Relaxed structures: Fm-3m Ar(100) on Fm-3m CaO(100)

4 cells of Ar(100) on 5 of CaO(100), with [01-1] along [01-3]; the film is strained by +3.5% and +3.5% in the plane and −4.9% along its normal. The learned potential PET-MAD placed the film on the substrate, for up to three pairs of terminations. DFT then relaxed up to 6 Å on each side of the interface, with the rest of the substrate held and the rest of the film rigid, and the same atoms of each slab alone.

The interface (Ar28Ca40O40), relaxed in r2SCAN+rVV10:
108
Lattice="3.3892 6.7783 0 -6.7783 3.3892 0 0 0 50.4" pbc="T T F"
Ca -1.694 1.692 7.308
O -3.39 3.386 7.339
O -0.001 3.386 7.339
Ca -5.083 5.081 7.308
Ca -1.694 5.081 7.308
Ca 1.696 5.081 7.308
O -3.39 6.775 7.339
O -0.001 6.775 7.339
O 3.389 6.775 7.339
Ca -1.694 8.47 7.308
O -1.695 1.694 9.684
Ca -6.778 3.388 9.674
Ca -3.389 3.388 9.674
Ca 0.001 3.388 9.674
O -5.085 5.084 9.684
O -1.695 5.084 9.684
O 1.694 5.084 9.684
Ca -3.389 6.777 9.674
Ca 0.001 6.777 9.674
O -1.695 8.473 9.684
O 0 0 12.066
Ca -1.695 1.695 12.066
O -3.389 3.389 12.066
O 0 3.389 12.066
Ca -5.084 5.084 12.066
Ca -1.695 5.084 12.066
Ca 1.695 5.084 12.066
O -3.389 6.778 12.066
O 0 6.778 12.066
Ca -1.695 8.473 12.066
Ca 0 0 14.463
O -1.695 1.695 14.463
Ca -3.389 3.389 14.463
Ca 0 3.389 14.463
O -5.084 5.084 14.463
O -1.695 5.084 14.463
O 1.695 5.084 14.463
Ca -3.389 6.778 14.463
Ca 0 6.778 14.463
O -1.695 8.473 14.463
O 0 0 16.859
Ca -1.695 1.695 16.859
O -3.389 3.389 16.859
O 0 3.389 16.859
Ca -5.084 5.084 16.859
Ca -1.695 5.084 16.859
Ca 1.695 5.084 16.859
O -3.389 6.778 16.859
O 0 6.778 16.859
Ca -1.695 8.473 16.859
Ca 0 0 19.256
O -1.695 1.695 19.256
Ca -3.389 3.389 19.256
Ca 0 3.389 19.256
O -5.084 5.084 19.256
O -1.695 5.084 19.256
O 1.695 5.084 19.256
Ca -3.389 6.778 19.256
Ca 0 6.778 19.256
O -1.695 8.473 19.256
Ca -1.694 1.695 21.648
Ca -5.084 5.084 21.648
Ca -1.694 5.084 21.648
Ca 1.694 5.084 21.648
Ca -1.694 8.474 21.648
O 0 0.001 21.656
O -3.389 3.39 21.656
O 0 3.389 21.656
O -3.389 6.779 21.657
O 0 6.779 21.656
Ca 0 0.001 24.01
O -1.695 1.696 23.99
Ca -3.389 3.39 24.01
Ca 0 3.39 24.01
O -5.083 5.084 23.987
O -1.694 5.086 23.987
O 1.694 5.084 23.987
Ca -3.389 6.779 24.006
Ca 0 6.779 24.01
O -1.696 8.475 23.987
Ar 0.462 3.261 27.268
Ar -3.243 3.933 27.257
Ar 3.139 6.36 27.283
Ar -0.567 7.003 27.27
Ar -3.401 6.839 29.778
Ar -1.698 1.791 30.049
Ar -5.082 3.467 30.265
Ar 0.025 5.172 30.264
Ar 0.859 2.628 32.669
Ar -2.53 4.323 32.669
Ar 2.554 6.017 32.669
Ar -0.836 7.712 32.669
Ar -1.683 1.781 35.131
Ar -5.072 3.476 35.131
Ar 0.012 5.17 35.131
Ar -3.378 6.865 35.131
Ar 0.859 2.628 37.593
Ar -2.53 4.323 37.593
Ar 2.554 6.017 37.593
Ar -0.836 7.712 37.593
Ar -1.699 1.771 40.193
Ar -5.088 3.465 40.193
Ar -0.004 5.16 40.193
Ar -3.393 6.854 40.193
Ar 0.834 2.62 42.831
Ar -2.555 4.315 42.831
Ar 2.528 6.009 42.831
Ar -0.861 7.704 42.831

The strained slab of Fm-3m Ar(100) alone (Ar28), relaxed in r2SCAN+rVV10:
28
Lattice="3.3892 6.7783 0 -6.7783 3.3892 0 0 0 28.8" pbc="T T F"
Ar 0.861 2.644 6.703
Ar -2.527 4.336 6.706
Ar 2.567 6.031 6.703
Ar -0.834 7.728 6.718
Ar -1.657 1.8 9.339
Ar -5.054 3.477 9.345
Ar 0.035 5.174 9.349
Ar -3.363 6.881 9.348
Ar 0.901 2.651 11.935
Ar -2.488 4.345 11.935
Ar 2.595 6.04 11.935
Ar -0.794 7.734 11.935
Ar -1.641 1.803 14.397
Ar -5.03 3.498 14.397
Ar 0.053 5.193 14.397
Ar -3.336 6.887 14.397
Ar 0.901 2.651 16.859
Ar -2.488 4.345 16.859
Ar 2.595 6.04 16.859
Ar -0.794 7.734 16.859
Ar -1.657 1.793 19.459
Ar -5.046 3.488 19.459
Ar 0.038 5.182 19.459
Ar -3.351 6.877 19.459
Ar 0.876 2.643 22.097
Ar -2.514 4.337 22.097
Ar 2.57 6.032 22.097
Ar -0.819 7.726 22.097
